Relaxed structures from a DFT study of the aqueous equilibrium [TiCl5(H2O)]⁻ + Cl⁻ ⇌ [TiCl6]²⁻ + H2O

They can include metastable forms and fragments. Learned potentials proposed many of the starting structures.

A dissolved species (6 Cl and 1 Ti atoms, charge -2, singlet), relaxed in B3LYP-D4 in a continuum of water:
7
pbc="F F F"
Ti 0 0 0
Cl -1.092 -0.373 -2.074
Cl 1.207 -2.027 -0.276
Cl -1.207 2.027 0.276
Cl 1.729 1.179 -1.122
Cl 1.092 0.373 2.074
Cl -1.729 -1.179 1.122

A dissolved species with 12 outer waters (6 Cl, 24 H, 12 O and 1 Ti atoms, charge -2, singlet), relaxed in B3LYP-D4 in a continuum of water:
43
pbc="F F F"
Ti -0.584 2.567 1.517
Cl -1.581 2.064 -0.621
Cl -0.152 0.205 1.759
Cl -0.905 4.823 1.127
Cl 1.585 2.675 0.387
Cl 0.498 2.96 3.537
Cl -2.637 2.284 2.545
O 3.07 -1.552 0.744
H 3.157 -0.827 1.403
H 2.69 -1.096 -0.042
O -0.651 -0.894 -1.655
H -1.04 -0.139 -1.172
H -0.888 -0.725 -2.602
O 1.114 -3.28 1.571
H 1.817 -2.637 1.292
H 0.806 -2.951 2.429
O 1.93 -0.054 -1.31
H 1.773 0.739 -0.758
H 1.021 -0.417 -1.464
O -2.843 -1.576 1.385
H -2.218 -0.867 1.626
H -2.274 -2.211 0.881
O 2.442 1.349 -3.618
H 2.348 0.801 -2.8
H 3.14 1.989 -3.41
O -4.549 -0.461 -0.478
H -3.95 -0.874 0.19
H -5.226 -1.133 -0.648
O -1.119 -3.137 -0.098
H -0.312 -3.192 0.467
H -0.938 -2.4 -0.725
O -0.136 2.319 -3.587
H 0.818 2.06 -3.584
H -0.388 2.37 -2.647
O 3.199 0.69 2.468
H 2.576 0.508 3.189
H 2.722 1.325 1.899
O -1.25 -0.12 -4.213
H -0.698 -0.529 -4.897
H -0.862 0.782 -4.077
O -0.391 -0.26 4.977
H -0.78 -1.148 4.982
H -0.333 -0.031 4.029

A dissolved species with 12 outer waters (6 Cl, 24 H, 12 O and 1 Ti atoms, charge -2, singlet), relaxed in B3LYP-D4 in a continuum of water:
43
pbc="F F F"
Ti -0.825 3.147 -0.287
Cl -1.649 2.452 -2.363
Cl -0.142 0.855 0.174
Cl -1.46 5.341 -0.657
Cl 1.311 3.458 -1.249
Cl 0.051 3.75 1.861
Cl -2.895 2.586 0.714
O -2.203 -2.373 0.833
H -1.473 -2.741 0.28
H -1.749 -1.916 1.572
O 2.037 -1.441 2.604
H 1.083 -1.259 2.743
H 2.396 -0.605 2.233
O 3.327 -0.623 -1.263
H 3.313 -0.033 -0.478
H 2.615 -0.271 -1.85
O -3.087 -0.457 -0.914
H -2.802 -1.116 -0.23
H -2.875 0.413 -0.532
O -0.91 -1.235 -2.628
H -0.619 -1.987 -2.063
H -1.635 -0.829 -2.106
O 2.866 0.807 1.123
H 1.945 0.946 0.82
H 3.151 1.702 1.418
O -5.773 -0.628 -1.496
H -4.816 -0.57 -1.255
H -6.226 -0.797 -0.657
O 1.306 0.401 -2.89
H 1.118 1.239 -2.434
H 0.491 -0.147 -2.759
O -0.181 -3.255 -0.853
H 0.732 -3.099 -0.478
H -0.197 -4.182 -1.134
O 2.25 -2.757 0.148
H 2.643 -2.035 -0.401
H 2.152 -2.353 1.043
O 3.278 3.435 1.917
H 2.329 3.648 1.808
H 3.728 3.963 1.24
O -0.751 -0.847 2.745
H -1.153 -0.508 3.56
H -0.702 -0.079 2.139
